Relaxed surfaces of LaScP2O2N4 (C2/c)

Miller indices refer to the conventional cell with roughly a = 9.7 Å, b = 9.3 Å, c = 5.4 Å, beta = 106.0°. A slab's termination, or an adsorbate's site, needn't be the most stable one. Unless it was free, the lattice is the bulk crystal's, which may come from another functional.

A (110) slab (4 La, 16 N, 8 O, 8 P and 4 Sc atoms), relaxed in r2SCAN:
40
Lattice="5.2949 0 0 1.1471 6.6674 0 0 0 28.5089" pbc="T T F"
O 0.904 1.398 7.755
N 0.854 4.149 8.303
Sc 1.315 6.207 8.491
P 0.987 2.602 8.725
O 3.619 0.21 8.956
N 2.402 2.471 9.609
N 5.021 2.282 9.84
La 4.018 4.588 9.823
P 3.611 1.418 10
N 1.945 6.024 10.391
N 3.43 0.921 11.498
P 1.683 5.351 11.805
La 1.24 2.105 11.917
N 5.546 4.532 11.864
N 2.912 4.275 12.101
P 4.328 4.157 12.967
O 1.656 6.421 12.981
Sc 3.952 0.785 13.481
N 4.598 2.712 13.508
O 4.306 5.339 14.035
O 2.136 1.328 14.474
N 1.844 3.956 15
Sc 2.49 5.883 15.028
O 4.786 0.247 15.528
P 2.114 2.511 15.542
N 3.53 2.393 16.408
N 0.896 2.136 16.645
La 5.202 4.563 16.591
P 4.759 1.316 16.704
N 3.012 5.746 17.011
N 4.497 0.643 18.118
P 2.831 5.249 18.509
La 2.424 2.08 18.686
N 1.421 4.386 18.669
N 4.04 4.196 18.9
O 2.823 6.457 19.553
P 5.455 4.066 19.784
Sc 5.127 0.46 20.018
N 5.588 2.518 20.206
O 5.538 5.27 20.754

A (11-1) slab (6 La, 24 N, 12 O, 12 P and 6 Sc atoms), relaxed in r2SCAN:
60
Lattice="6.7654 0 0 -0.8909 7.8016 0 0 0 28.5748" pbc="T T F"
O 0.261 3.993 8.07
La 2.332 2.497 8.18
N 2.737 0.11 8.383
Sc 1.08 5.871 8.682
N -0.029 1.55 8.878
N 2.796 4.921 8.942
P 6.367 3.05 9.18
N 4.776 3.348 9.349
O 5.312 5.894 9.306
P 4.191 4.859 9.705
P 2.952 0.234 9.964
Sc 5.434 7.756 10.169
N 2.353 1.724 10.506
O 0.97 6.945 10.488
N 4.373 0.129 10.643
N 0.403 3.562 10.609
N 3.92 4.894 11.347
P 1.172 2.385 11.413
O 0.157 1.266 11.83
La 4.358 2.314 11.827
La 1.528 5.463 12.338
O 5.826 6.396 12.268
N 1.916 3.011 12.725
P 4.764 5.307 12.711
N 5.403 4.014 13.364
N 1.704 7.758 13.539
Sc 0.527 0.053 13.664
N 3.664 6.025 13.719
O 5.143 0.776 13.832
P 3.122 7.512 14.182
P 1.855 3.002 14.393
O 0.724 1.937 14.743
Sc 5.341 2.659 14.911
N 1.313 4.489 14.856
N 3.272 2.756 15.035
N -0.426 6.5 15.211
N 3.061 7.504 15.85
P 0.212 5.207 15.864
La 3.448 5.051 16.237
O 5.917 4.118 16.307
La 1.51 0.398 16.747
O 5.711 1.447 16.745
P 4.695 0.327 17.162
N 1.057 5.621 17.228
N 1.494 2.584 17.932
N 4.574 6.952 17.966
N 3.514 0.988 18.068
O 4.007 3.569 18.087
Sc 6.308 2.759 18.406
P 2.915 2.479 18.611
P 0.786 5.655 18.87
N 0.201 7.166 19.226
O -0.335 4.62 19.268
P 5.375 7.464 19.394
N 2.181 5.593 19.632
N 5.897 1.162 19.697
Sc 3.896 4.643 19.892
N 3.131 2.602 20.192
La 3.536 0.216 20.395
O 4.716 6.521 20.505
